Relaxed structures: La3Co2Si2N3

Films of La3Co2Si2N3 with (100) faces were cut to different thicknesses. Each has the bulk's composition, and bare surfaces. Indices refer to the conventional cell of the ordered crystal (I4/mmm). The in-plane lattice was held at the bulk's, and all atoms relaxed.

La3Co2Si2N3 (I4/mmm), relaxed in PBEsol:
{"group": "I4/mmm", "cell": {"a": 3.772, "c": 21.704}, "sites": [["Co", "4d", 0, 0.5, 0.25], ["La", "2a", 0, 0, 0], ["La", "4e", 0, 0, 0.3795], ["N", "2b", 0, 0, 0.5], ["N", "4e", 0, 0, 0.1136], ["Si", "4e", 0, 0, 0.1951]]}

The (100) surface of La3Co2Si2N3 (I4/mmm), 3.8 Å film, relaxed in r2SCAN:
20
Lattice="21.7862 0 0 0 3.8089 0 0 0 14.8863" pbc="T T F"
La 10.893 1.904 5.954
Si 6.741 1.904 6.315
Si 15.045 1.904 6.315
N 8.497 1.904 6.554
N 13.289 1.904 6.554
Co 5.674 0 6.8
Co 16.112 0 6.8
La 2.427 1.904 6.964
La 19.359 1.904 6.964
N 10.893 0 7.28
N 0 1.904 7.607
La 8.466 0 7.923
La 13.32 0 7.923
Co 5.219 1.904 8.087
Co 16.567 1.904 8.087
N 2.396 0 8.332
N 19.39 0 8.332
Si 4.152 0 8.572
Si 17.635 0 8.572
La 0 0 8.933

The (100) surface of La3Co2Si2N3 (I4/mmm), 3.8 Å film, relaxed in PBEsol:
20
Lattice="21.7043 0 0 0 3.7724 0 0 0 14.8863" pbc="T T F"
La 10.852 1.886 5.957
Si 6.711 1.886 6.292
Si 14.993 1.886 6.292
N 8.477 1.886 6.537
N 13.228 1.886 6.537
Co 5.64 0 6.793
Co 16.065 0 6.793
La 2.427 1.886 6.986
La 19.277 1.886 6.986
N 10.852 0 7.284
N 0 1.886 7.602
La 8.425 0 7.9
La 13.279 0 7.9
Co 5.212 1.886 8.093
Co 16.492 1.886 8.093
N 2.375 0 8.35
N 19.329 0 8.35
Si 4.141 0 8.595
Si 17.563 0 8.595
La 0 0 8.929

The (100) surface of La3Co2Si2N3 (I4/mmm), 5.7 Å film, relaxed in r2SCAN:
30
Lattice="21.7862 0 0 0 3.8089 0 0 0 16.7727" pbc="T T F"
Si 6.764 1.904 6.412
Si 15.022 1.904 6.412
La 2.379 1.904 6.531
La 19.407 1.904 6.531
Co 5.531 0 6.635
Co 16.255 0 6.635
La 10.893 1.904 6.637
N 0 1.904 6.708
N 8.48 1.904 6.695
N 13.306 1.904 6.695
La 0 0 8.386
N 2.431 0 8.386
Si 4.212 0 8.386
La 8.181 0 8.386
N 10.893 0 8.386
La 13.605 0 8.386
Si 17.574 0 8.386
N 19.356 0 8.386
Co 5.38 1.904 8.386
Co 16.406 1.904 8.386
Co 5.531 0 10.138
Co 16.255 0 10.138
N 0 1.904 10.065
N 8.48 1.904 10.078
La 10.893 1.904 10.136
N 13.306 1.904 10.078
La 2.379 1.904 10.242
La 19.407 1.904 10.242
Si 6.764 1.904 10.361
Si 15.022 1.904 10.361

The (100) surface of La3Co2Si2N3 (I4/mmm), 5.7 Å film, relaxed in PBEsol:
30
Lattice="21.7043 0 0 0 3.7724 0 0 0 16.7727" pbc="T T F"
Si 6.737 1.886 6.42
Si 14.967 1.886 6.42
Co 5.507 0 6.636
Co 16.197 0 6.636
La 2.372 1.886 6.557
La 19.332 1.886 6.557
N 0 1.886 6.728
N 8.457 1.886 6.712
La 10.852 1.886 6.66
N 13.247 1.886 6.712
La 0 0 8.386
N 2.411 0 8.386
Si 4.191 0 8.386
La 8.141 0 8.386
N 10.852 0 8.386
La 13.563 0 8.386
Si 17.513 0 8.386
N 19.294 0 8.386
Co 5.362 1.886 8.386
Co 16.342 1.886 8.386
N 0 1.886 10.045
Co 5.507 0 10.137
Co 16.197 0 10.137
N 8.457 1.886 10.061
La 10.852 1.886 10.113
N 13.247 1.886 10.061
La 2.372 1.886 10.216
La 19.332 1.886 10.216
Si 6.737 1.886 10.352
Si 14.967 1.886 10.352

The (100) surface of La3Co2Si2N3 (I4/mmm), 7.5 Å film, relaxed in r2SCAN:
40
Lattice="21.7862 0 0 0 3.8089 0 0 0 18.659" pbc="T T F"
Si 6.673 1.904 6.303
La 10.893 1.904 6.33
Si 15.113 1.904 6.303
Co 5.516 0 6.602
Co 16.271 0 6.602
N 8.411 1.904 6.611
N 13.375 1.904 6.611
La 2.392 1.904 6.781
La 19.395 1.904 6.781
N 0 1.904 7.212
N 10.893 0 7.802
La 8.174 0 8.089
La 13.613 0 8.089
N 2.45 0 8.34
N 19.336 0 8.34
Co 5.404 1.904 8.349
Co 16.383 1.904 8.349
Si 4.257 0 8.42
Si 17.529 0 8.42
La 0 0 8.734
La 10.893 1.904 9.925
Si 6.636 1.904 10.239
Si 15.15 1.904 10.239
Co 5.49 0 10.31
Co 16.297 0 10.31
N 8.443 1.904 10.319
N 13.343 1.904 10.319
La 2.72 1.904 10.57
La 19.067 1.904 10.57
N 0 1.904 10.857
N 10.893 0 11.447
La 8.502 0 11.878
La 13.285 0 11.878
N 2.482 0 12.048
N 19.304 0 12.048
Co 5.378 1.904 12.057
Co 16.409 1.904 12.057
La 0 0 12.329
Si 4.22 0 12.356
Si 17.567 0 12.356

The (100) surface of La3Co2Si2N3 (I4/mmm), 7.5 Å film, relaxed in PBEsol:
40
Lattice="21.7043 0 0 0 3.7724 0 0 0 18.659" pbc="T T F"
Si 6.654 1.886 6.321
La 10.852 1.886 6.35
Si 15.05 1.886 6.321
Co 5.487 0 6.613
Co 16.217 0 6.613
N 8.396 1.886 6.632
N 13.309 1.886 6.632
La 2.373 1.886 6.808
La 19.331 1.886 6.808
N 0 1.886 7.24
N 10.852 0 7.815
La 8.146 0 8.11
La 13.559 0 8.11
Co 5.386 1.886 8.345
Co 16.318 1.886 8.345
N 2.424 0 8.355
Si 4.232 0 8.436
Si 17.473 0 8.436
N 19.28 0 8.355
La 0 0 8.759
La 10.852 1.886 9.9
Si 6.62 1.886 10.223
Si 15.084 1.886 10.223
Co 5.466 0 10.314
Co 16.238 0 10.314
N 8.428 1.886 10.304
N 13.277 1.886 10.304
La 2.706 1.886 10.549
La 18.998 1.886 10.549
N 0 1.886 10.844
N 10.852 0 11.419
La 8.479 0 11.851
La 13.226 0 11.851
N 2.457 0 12.027
N 19.248 0 12.027
Co 5.365 1.886 12.046
Co 16.339 1.886 12.046
La 0 0 12.309
Si 4.198 0 12.338
Si 17.506 0 12.338
